Relaxed structures from a DFT study of S substituting for Al at the Σ3 (112)[1-10] symmetric tilt grain boundary in CsCl-type RhAl

They can include metastable forms and reference structures, such as a clean host or a free molecule. Learned potentials proposed many of the starting structures, and made any amorphous part.

A periodic cell (Al95Rh96S), relaxed in r2SCAN with the first 24 atoms held:
192
Lattice="8.4246 5.159 0 -8.4246 5.159 0 0 0 29.5467" pbc="T T T"
Rh -2.107 2.631 0
Rh 2.106 2.631 0
Al -6.319 5.204 0
Al -2.106 5.204 0
Al 2.106 5.204 0
Al 6.318 5.204 0
Rh -2.106 7.79 0
Rh 2.106 7.79 0
Al 0 1.769 1.339
Al -4.212 6.928 1.339
Al 0 6.928 1.339
Al 4.212 6.928 1.339
Rh -4.213 4.329 1.374
Rh 0 4.329 1.374
Rh 4.213 4.329 1.374
Rh 0 9.488 1.374
Al 0 1.769 28.207
Rh -4.213 4.329 28.173
Rh 0 4.329 28.173
Rh 4.213 4.329 28.173
Al -4.212 6.928 28.207
Al 0 6.928 28.207
Al 4.212 6.928 28.207
Rh 0 9.488 28.173
Al -2.106 3.461 2.481
Al 2.106 3.461 2.481
Rh -6.318 6.055 2.511
Rh -2.107 6.055 2.51
Rh 2.106 6.054 2.51
Rh 6.318 6.054 2.511
Al -2.106 8.619 2.482
Al 2.106 8.62 2.481
Al -0.001 0.018 3.727
Al -4.213 5.178 3.729
Al 0 5.177 3.726
Al 4.212 5.176 3.727
Rh -4.213 2.591 3.775
Rh -0.001 2.592 3.776
Rh 4.211 2.592 3.777
Rh -0.001 7.751 3.775
Al -2.107 1.726 4.944
Al 2.106 1.728 4.947
Al -2.108 6.887 4.946
Al 2.106 6.886 4.943
Rh -6.319 4.313 4.954
Rh -2.107 4.313 4.953
Rh 2.106 4.311 4.955
Rh 6.317 4.31 4.957
Rh -0.001 0.861 6.176
Al -4.213 3.449 6.17
Al 0.001 3.447 6.175
Al 4.211 3.446 6.181
Rh -4.213 6.022 6.181
Rh 0 6.021 6.173
Rh 4.212 6.017 6.179
Al -0.002 8.607 6.175
Rh -2.107 2.581 7.382
Rh 2.108 2.581 7.39
Al -6.32 5.164 7.388
Al -2.105 5.161 7.385
Al 2.107 5.16 7.385
Al 6.317 5.159 7.39
Rh -2.109 7.739 7.391
Rh 2.105 7.745 7.378
Al -0.002 1.712 8.596
Rh -4.212 4.304 8.589
Rh 0.002 4.299 8.595
Rh 4.213 4.298 8.612
Al -4.212 6.884 8.63
Al 0 6.874 8.593
Al 4.213 6.874 8.593
Rh -0.002 9.459 8.601
Al -2.107 3.433 9.819
Al 2.106 3.437 9.836
Rh -6.32 6.013 9.824
Rh -2.098 6.007 9.819
Rh 2.104 6.021 9.797
Rh 6.316 6.004 9.819
Al -2.109 8.591 9.841
Al 2.106 8.597 9.822
Rh -0.016 2.558 10.988
Rh 4.206 2.59 11.043
Al -4.212 5.139 11.019
Al 0.019 5.132 11.046
Rh 0.004 7.725 10.996
Rh 4.214 7.734 10.979
Al 4.187 5.166 11.055
Al -0.01 10.292 11.053
Rh 2.066 4.295 12.245
Al -2.107 1.702 12.292
Al 2.057 1.726 12.29
Rh -6.315 4.26 12.257
Rh -2.105 4.261 12.257
Rh 6.28 4.257 12.307
Al -2.05 6.812 12.268
Al 2.113 6.862 12.288
Rh -4.264 6.018 13.335
Rh -0.008 0.827 13.4
Al -4.211 3.39 13.431
Al -0.012 3.402 13.431
Rh 0.008 5.996 13.403
Rh 4.217 6.058 13.391
Al 0.042 8.559 13.432
S 4.607 3.115 13.585
Rh -2.096 2.548 14.78
Rh 1.944 2.507 14.811
Al -6.308 5.116 14.777
Al -2.087 5.098 14.777
Al 2.104 5.113 14.758
Al 6.364 5.162 14.817
Rh -1.919 7.647 14.843
Rh 2.116 7.699 14.781
Al 4.201 3.413 16.022
Al -4.201 3.396 16.11
Al -0.008 3.405 16.122
Rh -4.184 6.005 16.139
Rh 4.223 5.983 16.127
Al 0.043 8.571 16.139
Rh -0.002 0.828 16.166
Rh 0.029 6 16.159
Al -2.105 1.702 17.262
Al 2.121 1.704 17.251
Rh -6.3 4.273 17.289
Rh -2.096 4.269 17.291
Rh 2.123 4.267 17.275
Rh 6.314 4.265 17.282
Al -2.088 6.86 17.272
Al 2.125 6.86 17.257
Al 0.015 5.144 18.502
Al 4.221 5.148 18.493
Al -4.201 5.154 18.496
Rh -4.202 7.738 18.528
Rh 4.222 7.732 18.546
Al 0.003 10.303 18.507
Rh 0.01 2.572 18.553
Rh 0.012 7.734 18.561
Al -2.096 3.437 19.72
Al 2.116 3.437 19.712
Rh -6.307 6.013 19.726
Rh -2.099 6.012 19.731
Rh 2.117 6.011 19.728
Rh 6.324 6.013 19.733
Al -2.1 8.597 19.717
Al 2.116 8.598 19.721
Al 0.008 1.717 20.948
Rh -4.204 4.303 20.948
Rh 4.219 4.302 20.945
Al -4.205 6.879 20.938
Al 4.22 6.876 20.948
Rh 0.008 4.304 20.951
Al 0.008 6.875 20.951
Rh 0.007 9.463 20.953
Rh -2.1 2.584 22.162
Rh 2.113 2.583 22.158
Al -6.311 5.163 22.159
Al -2.1 5.162 22.161
Al 2.113 5.162 22.159
Al 6.324 5.162 22.161
Rh -2.101 7.742 22.16
Rh 2.113 7.742 22.161
Rh 0.005 0.863 23.371
Al -4.207 3.45 23.372
Al 0.006 3.449 23.372
Al 4.217 3.449 23.37
Rh -4.207 6.022 23.368
Rh 0.005 6.022 23.372
Rh 4.217 6.021 23.37
Al 0.005 8.608 23.372
Al -2.103 1.728 24.602
Al 2.111 1.728 24.601
Rh -6.315 4.312 24.591
Rh -2.102 4.312 24.592
Rh 2.11 4.312 24.591
Rh 6.322 4.312 24.592
Al -2.103 6.887 24.601
Al 2.11 6.887 24.602
Al 0.003 0.019 25.82
Rh -4.21 2.592 25.771
Rh 0.002 2.592 25.771
Rh 4.214 2.592 25.77
Al -4.21 5.178 25.819
Al 0.003 5.177 25.82
Al 4.215 5.177 25.82
Rh 0.002 7.751 25.771
Rh -6.317 6.054 27.036
Rh -2.105 6.054 27.036
Rh 2.107 6.054 27.036
Rh 6.32 6.055 27.036
Al -2.105 3.461 27.066
Al 2.107 3.461 27.065
Al -2.106 8.62 27.065
Al 2.107 8.62 27.066

A periodic cell (Al95Rh96S), relaxed in r2SCAN with the first 24 atoms held:
192
Lattice="8.4246 5.159 0 -8.4246 5.159 0 0 0 29.5467" pbc="T T T"
Rh -2.107 2.631 0
Rh 2.106 2.631 0
Al -6.319 5.204 0
Al -2.106 5.204 0
Al 2.106 5.204 0
Al 6.318 5.204 0
Rh -2.106 7.79 0
Rh 2.106 7.79 0
Al 0 1.769 1.339
Al -4.212 6.928 1.339
Al 0 6.928 1.339
Al 4.212 6.928 1.339
Rh -4.213 4.329 1.374
Rh 0 4.329 1.374
Rh 4.213 4.329 1.374
Rh 0 9.488 1.374
Al 0 1.769 28.207
Rh -4.213 4.329 28.173
Rh 0 4.329 28.173
Rh 4.213 4.329 28.173
Al -4.212 6.928 28.207
Al 0 6.928 28.207
Al 4.212 6.928 28.207
Rh 0 9.488 28.173
Al -2.105 3.46 2.479
Al 2.107 3.46 2.479
Rh -6.317 6.054 2.508
Rh -2.105 6.054 2.509
Rh 2.107 6.053 2.508
Rh 6.319 6.054 2.508
Al -2.105 8.619 2.479
Al 2.107 8.619 2.479
Al 0.002 0.017 3.724
Al -4.21 5.177 3.725
Al 0.002 5.177 3.725
Al 4.214 5.176 3.724
Rh -4.211 2.591 3.772
Rh 0.002 2.591 3.772
Rh 4.214 2.591 3.773
Rh 0.002 7.75 3.773
Al -2.103 1.727 4.94
Al 2.109 1.726 4.941
Rh -2.103 4.312 4.95
Al -2.103 6.885 4.943
Al 2.109 6.885 4.941
Rh -6.315 4.31 4.951
Rh 2.109 4.31 4.951
Rh 6.321 4.31 4.95
Rh 0.005 0.86 6.169
Al -4.209 3.447 6.17
Al 0.004 3.447 6.17
Al 4.217 3.446 6.171
Rh -4.208 6.019 6.172
Rh 0.004 6.019 6.172
Rh 4.216 6.019 6.169
Al 0.004 8.605 6.171
Rh -2.101 2.583 7.374
Rh 2.111 2.579 7.379
Al -6.314 5.158 7.383
Al -2.101 5.16 7.383
Al 2.113 5.158 7.383
Al 6.324 5.158 7.377
Rh -2.101 7.738 7.383
Rh 2.111 7.738 7.379
Al 0.007 1.713 8.589
Rh -4.207 4.298 8.589
Rh 0.007 4.299 8.589
Rh 4.22 4.297 8.589
Al -4.207 6.87 8.595
Al 0.007 6.87 8.595
Al 4.218 6.872 8.589
Rh 0.005 9.456 8.589
Al -2.098 3.437 9.819
Al 2.116 3.432 9.822
Rh -6.316 6.004 9.81
Rh -2.099 6.007 9.812
Rh 2.119 6.005 9.811
Rh 6.326 6.017 9.79
Al -2.098 8.592 9.834
Al 2.111 8.59 9.823
Rh -4.204 2.574 10.985
Rh 0.009 2.576 10.984
Al -4.209 5.142 11.04
Al 0.012 5.143 11.04
Al 4.225 5.138 11.036
Rh -4.216 7.715 10.99
Rh 0.02 7.715 10.991
Al 0.005 10.297 11.036
Al -2.094 1.7 12.244
Rh 6.328 4.247 12.204
Al 2.103 1.694 12.296
Rh -6.315 4.261 12.254
Rh -2.097 4.269 12.258
Rh 2.122 4.262 12.255
Al -2.097 6.856 12.289
Al 2.129 6.854 12.298
Rh 0.006 0.838 13.367
Al -4.215 3.397 13.42
Al 0.023 3.398 13.419
Al 4.24 3.379 13.428
Rh -4.217 5.979 13.395
Rh 0.025 5.98 13.396
Rh 4.234 5.995 13.368
Al -0.007 8.54 13.43
Rh -2.09 2.55 14.746
Rh 2.135 2.554 14.773
Al -6.329 5.13 14.77
Al -2.096 5.121 14.772
Al 2.139 5.13 14.771
Rh -2.093 7.595 14.765
Rh 2.103 7.712 14.774
S 6.308 5.351 14.969
Al -4.218 3.393 16.122
Al 0.022 3.393 16.122
Al 4.216 3.358 16.104
Al 0.012 8.518 16.101
Rh -0.029 0.818 16.176
Rh -4.215 5.974 16.151
Rh 0.019 5.974 16.151
Rh 4.258 5.975 16.183
Al 2.104 1.7 17.246
Al 2.12 6.861 17.247
Al -2.098 1.735 17.324
Rh -6.32 4.271 17.289
Rh -2.099 4.268 17.291
Rh 2.12 4.27 17.291
Rh 6.326 4.257 17.286
Al -2.099 6.854 17.251
Al -4.209 5.148 18.506
Al 0.008 5.148 18.507
Al 4.22 5.143 18.52
Rh 0.007 7.728 18.549
Al 0.004 10.303 18.517
Rh -4.211 2.58 18.56
Rh 0.011 2.58 18.56
Rh -4.209 7.727 18.55
Al -2.101 3.445 19.731
Al 2.116 3.439 19.724
Rh -6.314 6.013 19.733
Rh -2.101 6.015 19.734
Rh 2.112 6.014 19.733
Al -2.101 8.6 19.711
Al 2.106 8.598 19.723
Rh 6.324 6.021 19.753
Al 0.007 1.719 20.957
Rh -4.21 4.304 20.956
Rh 0.006 4.304 20.956
Rh 4.218 4.303 20.957
Al -4.207 6.877 20.951
Al 0.003 6.877 20.951
Al 4.215 6.878 20.958
Rh 0.003 9.462 20.956
Rh -2.103 2.588 22.172
Rh 2.111 2.584 22.166
Al -6.315 5.164 22.164
Al -2.103 5.165 22.164
Al 2.11 5.164 22.164
Al 6.322 5.163 22.171
Rh -2.103 7.745 22.163
Rh 2.108 7.743 22.166
Rh 0.004 0.864 23.376
Al 4.215 3.45 23.377
Al -4.21 3.451 23.377
Al 0.003 3.451 23.377
Rh -4.209 6.023 23.373
Rh 0.003 6.024 23.374
Rh 4.214 6.023 23.376
Al 0.002 8.609 23.377
Al -2.104 1.73 24.606
Al 2.109 1.729 24.605
Rh -6.317 4.313 24.595
Rh -2.104 4.315 24.597
Rh 2.108 4.313 24.595
Rh 6.32 4.313 24.596
Al -2.104 6.889 24.603
Al 2.107 6.888 24.605
Al 0.002 0.019 25.823
Rh -4.212 2.593 25.774
Rh 0.001 2.593 25.774
Rh 4.214 2.593 25.774
Al -4.211 5.179 25.822
Al 0.002 5.179 25.822
Al 4.213 5.178 25.823
Rh 0.001 7.752 25.773
Rh -6.318 6.055 27.038
Rh -2.105 6.055 27.038
Rh 2.107 6.055 27.038
Rh 6.319 6.055 27.038
Al -2.106 3.462 27.068
Al 2.107 3.462 27.067
Al -2.106 8.62 27.068
Al 2.107 8.62 27.067

A periodic cell (Al95Rh96S), relaxed in r2SCAN with the first 24 atoms held:
192
Lattice="8.4246 5.159 0 -8.4246 5.159 0 0 0 29.5467" pbc="T T T"
Rh -2.107 2.631 0
Rh 2.106 2.631 0
Al -6.319 5.204 0
Al -2.106 5.204 0
Al 2.106 5.204 0
Al 6.318 5.204 0
Rh -2.106 7.79 0
Rh 2.106 7.79 0
Al 0 1.769 1.339
Al -4.212 6.928 1.339
Al 0 6.928 1.339
Al 4.212 6.928 1.339
Rh -4.213 4.329 1.374
Rh 0 4.329 1.374
Rh 4.213 4.329 1.374
Rh 0 9.488 1.374
Al 0 1.769 28.207
Rh -4.213 4.329 28.173
Rh 0 4.329 28.173
Rh 4.213 4.329 28.173
Al -4.212 6.928 28.207
Al 0 6.928 28.207
Al 4.212 6.928 28.207
Rh 0 9.488 28.173
Al -2.106 3.458 2.48
Al 2.107 3.458 2.479
Rh -6.318 6.051 2.508
Rh -2.105 6.051 2.507
Rh 2.107 6.051 2.507
Rh 6.319 6.052 2.506
Al -2.106 8.617 2.479
Al 2.107 8.616 2.479
Al 0.002 0.013 3.724
Al -4.21 5.172 3.725
Al 0.001 5.172 3.725
Al 4.214 5.172 3.724
Rh -4.212 2.586 3.771
Rh 0.002 2.586 3.771
Rh 4.213 2.587 3.771
Rh 0.002 7.745 3.771
Al -2.104 1.72 4.941
Al 2.109 1.719 4.941
Rh -6.318 4.303 4.949
Rh 2.11 4.304 4.949
Rh 6.321 4.307 4.944
Al -2.104 6.878 4.939
Al 2.107 6.878 4.941
Rh -2.104 4.303 4.95
Rh 0.002 0.852 6.168
Al -4.212 3.435 6.166
Al 0.005 3.435 6.166
Al 4.216 3.438 6.17
Rh -4.209 6.008 6.168
Rh 0.003 6.008 6.168
Rh 4.216 6.011 6.168
Al 0.002 8.597 6.17
Rh -2.102 2.567 7.38
Rh 2.117 2.565 7.378
Al -6.319 5.147 7.382
Al -2.102 5.149 7.381
Al 2.115 5.147 7.382
Al 6.322 5.149 7.383
Rh -2.102 7.736 7.361
Rh 2.103 7.724 7.378
Al 0.005 1.7 8.595
Rh -4.222 4.273 8.574
Rh 0.019 4.273 8.573
Rh 4.225 4.291 8.587
Al -4.207 6.861 8.594
Al 0.004 6.861 8.594
Al 4.217 6.859 8.595
Rh -0.004 9.45 8.588
Rh -2.1 5.977 9.739
Al -2.1 3.421 9.82
Al 2.126 3.419 9.827
Rh -6.321 5.99 9.809
Rh 2.12 5.992 9.809
Rh 6.324 5.992 9.822
Al -2.101 8.555 9.826
Al 2.097 8.577 9.827
Rh 0.01 2.561 10.991
Rh 4.192 2.572 10.98
Al -4.195 5.132 10.985
Al -0.004 5.132 10.986
Rh 0.032 7.731 10.983
Rh 4.216 7.72 10.991
Al 4.222 5.133 11.05
Al 0.003 10.292 11.051
Rh -2.098 4.25 12.247
Al -2.098 1.694 12.29
Al 2.111 1.714 12.288
Rh 6.326 4.231 12.282
Rh -6.299 4.282 12.265
Rh 2.102 4.282 12.263
Al 2.116 6.872 12.29
S -2.095 6.929 12.84
Rh -4.178 5.99 13.308
Rh -0.013 5.988 13.313
Rh 0.018 0.85 13.402
Al -4.197 3.403 13.431
Al 0.001 3.403 13.431
Rh 4.214 6.009 13.402
Al 4.154 3.442 13.456
Al 0.075 8.602 13.459
Rh -2.095 2.56 14.787
Rh 2.096 2.582 14.786
Al -2.096 5.114 14.844
Al -6.265 5.166 14.768
Al 2.076 5.166 14.767
Al 6.33 5.192 14.795
Rh 2.14 7.741 14.787
Rh -2.092 7.849 14.918
Al -4.206 3.423 16.123
Al 0.012 3.423 16.123
Al 4.201 3.435 16.146
Al 0.031 8.595 16.148
Rh 0.017 0.861 16.156
Rh -4.188 6.023 16.154
Rh -0.005 6.023 16.155
Rh 4.214 6.019 16.156
Al -2.097 1.722 17.266
Al 2.12 1.724 17.258
Rh -6.308 4.294 17.3
Rh -2.098 4.282 17.302
Rh 2.112 4.294 17.299
Rh 6.327 4.304 17.328
Al -2.098 6.884 17.295
Al 2.11 6.883 17.259
Al 0.01 0.013 18.514
Al -4.204 5.169 18.506
Al 0.007 5.169 18.506
Al 4.217 5.172 18.514
Rh -4.205 2.592 18.56
Rh 0.009 2.593 18.56
Rh 4.218 2.593 18.566
Rh 0.009 7.752 18.567
Al -2.099 3.453 19.731
Al 2.111 3.456 19.727
Rh -6.311 6.031 19.738
Rh -2.1 6.027 19.743
Rh 2.112 6.031 19.738
Rh 6.326 6.032 19.745
Al -2.099 8.614 19.737
Al 2.115 8.615 19.727
Al 0.007 1.732 20.957
Rh -4.207 4.318 20.959
Rh 0.006 4.318 20.959
Rh 4.217 4.318 20.96
Al -4.207 6.89 20.959
Al 0.006 6.889 20.959
Al 4.217 6.891 20.957
Rh 0.007 9.477 20.961
Rh -2.102 2.595 22.17
Rh 2.111 2.596 22.168
Al -6.313 5.176 22.167
Al -2.101 5.174 22.169
Al 2.111 5.175 22.167
Al 6.323 5.175 22.169
Rh -2.101 7.755 22.17
Rh 2.111 7.755 22.168
Rh 0.004 0.873 23.377
Al -4.209 3.46 23.378
Al 0.004 3.46 23.378
Al 4.216 3.46 23.379
Rh -4.208 6.032 23.378
Rh 0.004 6.032 23.378
Rh 4.216 6.032 23.377
Al 0.004 8.619 23.379
Al -2.103 1.736 24.607
Al 2.109 1.736 24.607
Rh -6.316 4.32 24.597
Rh -2.103 4.32 24.597
Rh 2.109 4.32 24.597
Rh 6.321 4.32 24.598
Al -2.103 6.895 24.608
Al 2.109 6.895 24.607
Al 0.002 0.024 25.823
Rh -4.21 2.598 25.775
Rh 0.001 2.598 25.775
Rh 4.214 2.598 25.775
Al -4.211 5.183 25.824
Al 0.002 5.183 25.824
Al 4.214 5.183 25.824
Rh 0.001 7.757 25.775
Rh -6.317 6.057 27.038
Rh -2.106 6.057 27.038
Rh 2.107 6.057 27.038
Rh 6.32 6.057 27.039
Al -2.105 3.464 27.069
Al 2.107 3.464 27.068
Al -2.105 8.623 27.068
Al 2.107 8.623 27.068

A slab (Al95Rh96S), relaxed in r2SCAN with the first 24 atoms held:
192
Lattice="8.4246 5.159 0 -8.4246 5.159 0 0 0 41.01" pbc="T T F"
Rh -4.213 4.344 18.525
Rh 0 4.344 18.525
Rh 4.213 4.344 18.525
Rh 0 9.503 18.525
Al 0 1.785 18.557
Al -4.212 6.944 18.557
Al 0 6.944 18.557
Al 4.212 6.944 18.557
Rh -2.107 2.648 19.896
Rh 2.106 2.648 19.896
Al -6.319 5.22 19.896
Al -2.106 5.22 19.896
Al 2.106 5.22 19.896
Al 6.318 5.22 19.896
Rh -2.106 7.807 19.896
Rh 2.106 7.807 19.896
Al 0 1.784 21.236
Al -4.212 6.943 21.236
Al 0 6.943 21.236
Al 4.212 6.943 21.236
Rh -4.213 4.344 21.27
Rh 0 4.344 21.27
Rh 4.213 4.344 21.27
Rh 0 9.503 21.27
S -4.218 3.518 6.412
Al -0.033 3.413 6.522
Al 4.205 3.4 6.511
Al 0.018 8.572 6.522
Rh 0.006 0.825 6.593
Rh 4.206 5.898 6.555
Rh -0.018 5.985 6.594
Rh -4.22 5.948 6.656
Al -2.101 1.612 7.537
Al 2.089 6.771 7.539
Al 2.099 1.663 7.551
Rh -6.257 4.178 7.639
Rh -2.181 4.179 7.64
Al -2.112 6.822 7.551
Rh 2.081 4.205 7.661
Rh 6.33 4.205 7.662
Rh -4.219 2.584 8.828
Al 4.205 5.151 8.836
Rh -0.014 2.565 8.919
Al -0.031 5.138 8.853
Al -4.219 5.173 8.937
Rh -4.219 7.719 8.915
Rh 0 7.723 8.919
Al 0.018 10.297 8.852
Al -2.125 3.433 10.037
Al 2.096 3.441 10.044
Al -2.109 8.599 10.045
Al 2.112 8.593 10.036
Rh -6.334 6.023 10.11
Rh -2.104 6.022 10.11
Rh 2.098 6.022 10.094
Rh 6.314 6.021 10.093
Al 4.207 6.891 11.249
Al -0.014 1.722 11.3
Rh -4.219 4.302 11.316
Rh -0.008 4.3 11.305
Rh 4.206 4.303 11.293
Al -4.218 6.886 11.305
Al 0.002 6.881 11.3
Rh -0.004 9.46 11.305
Rh -2.116 2.599 12.522
Rh 2.1 2.599 12.524
Al -6.326 5.171 12.509
Al -2.109 5.171 12.509
Al 2.103 5.173 12.499
Al 6.312 5.173 12.499
Rh -2.11 7.758 12.524
Rh 2.105 7.758 12.522
Rh -0.006 0.874 13.723
Al -4.216 3.459 13.725
Al -0.006 3.46 13.722
Al 4.208 3.464 13.718
Rh -4.216 6.035 13.727
Rh -0.003 6.033 13.723
Rh 4.208 6.034 13.71
Al -0.002 8.62 13.722
Al -2.11 1.742 14.948
Al 2.102 1.743 14.95
Rh -6.322 4.329 14.949
Rh -2.109 4.329 14.949
Rh 2.104 4.33 14.943
Rh 6.315 4.33 14.943
Al 2.104 6.901 14.948
Al -2.109 6.902 14.95
Rh -4.214 2.605 16.122
Rh -0.002 2.607 16.124
Rh 4.21 2.608 16.124
Rh -0.002 7.766 16.123
Al -0.003 0.033 16.17
Al -4.214 5.193 16.171
Al -0.001 5.192 16.17
Al 4.21 5.193 16.164
Al -2.107 3.476 17.415
Al 2.106 3.477 17.413
Rh -6.32 6.069 17.389
Rh -2.107 6.069 17.389
Rh 2.106 6.069 17.387
Rh 6.317 6.069 17.387
Al -2.107 8.635 17.413
Al 2.105 8.635 17.415
Al -2.107 3.475 22.377
Al 2.106 3.475 22.377
Rh -6.32 6.068 22.407
Rh -2.107 6.068 22.407
Rh 2.105 6.068 22.407
Rh 6.317 6.068 22.407
Al -2.107 8.634 22.377
Al 2.105 8.634 22.377
Al -0.002 0.032 23.625
Al -4.215 5.191 23.625
Al -0.002 5.191 23.625
Al 4.21 5.191 23.625
Rh -4.214 2.606 23.671
Rh -0.002 2.606 23.671
Rh 4.21 2.606 23.671
Rh -0.002 7.765 23.671
Al -2.109 1.74 24.841
Al 2.103 1.74 24.841
Al -2.109 6.899 24.841
Al 2.103 6.899 24.841
Rh -6.322 4.324 24.851
Rh -2.109 4.324 24.851
Rh 2.103 4.324 24.851
Rh 6.315 4.324 24.851
Rh -0.004 0.876 26.071
Al -4.216 3.461 26.075
Al -0.004 3.461 26.075
Al 4.208 3.461 26.075
Rh -4.217 6.035 26.071
Rh -0.004 6.035 26.071
Rh 4.208 6.035 26.07
Al -0.004 8.62 26.075
Rh -2.111 2.591 27.28
Rh 2.101 2.591 27.28
Al -6.324 5.171 27.281
Al -2.112 5.171 27.281
Al 2.101 5.171 27.281
Al 6.313 5.171 27.281
Rh -2.111 7.75 27.28
Rh 2.101 7.75 27.28
Al -0.006 1.726 28.509
Rh -4.219 4.314 28.489
Rh -0.007 4.314 28.489
Rh 4.206 4.314 28.489
Al -4.218 6.885 28.509
Al -0.006 6.885 28.509
Al 4.206 6.885 28.509
Rh -0.007 9.473 28.489
Al -2.113 3.435 29.714
Al 2.099 3.435 29.714
Rh -6.326 6.015 29.702
Rh -2.113 6.015 29.702
Rh 2.099 6.015 29.702
Rh 6.311 6.015 29.702
Al -2.113 8.594 29.714
Al 2.099 8.594 29.714
Rh -0.008 2.578 30.906
Rh 4.205 2.578 30.906
Rh -0.008 7.737 30.906
Rh 4.205 7.737 30.906
Al -4.22 5.154 30.971
Al -0.008 5.155 30.971
Al 4.205 5.154 30.971
Al 8.417 5.155 30.971
Rh -6.326 4.282 32.092
Rh -2.114 4.282 32.092
Rh 2.098 4.282 32.092
Rh 6.31 4.282 32.092
Al -2.114 1.708 32.15
Al 2.099 1.708 32.15
Al -2.114 6.867 32.15
Al 2.099 6.867 32.15
Rh -0.006 0.786 33.357
Rh -4.218 5.945 33.357
Rh -0.006 5.945 33.357
Rh 4.206 5.945 33.357
Al -4.219 3.389 33.481
Al -0.007 3.389 33.481
Al 4.205 3.389 33.481
Al -0.007 8.548 33.481
Rh -2.112 2.548 34.419
Rh 2.1 2.548 34.419
Rh -2.112 7.707 34.419
Rh 2.1 7.707 34.419
Al -6.324 5.137 34.494
Al -2.112 5.137 34.494
Al 2.1 5.137 34.494
Al 6.313 5.137 34.494
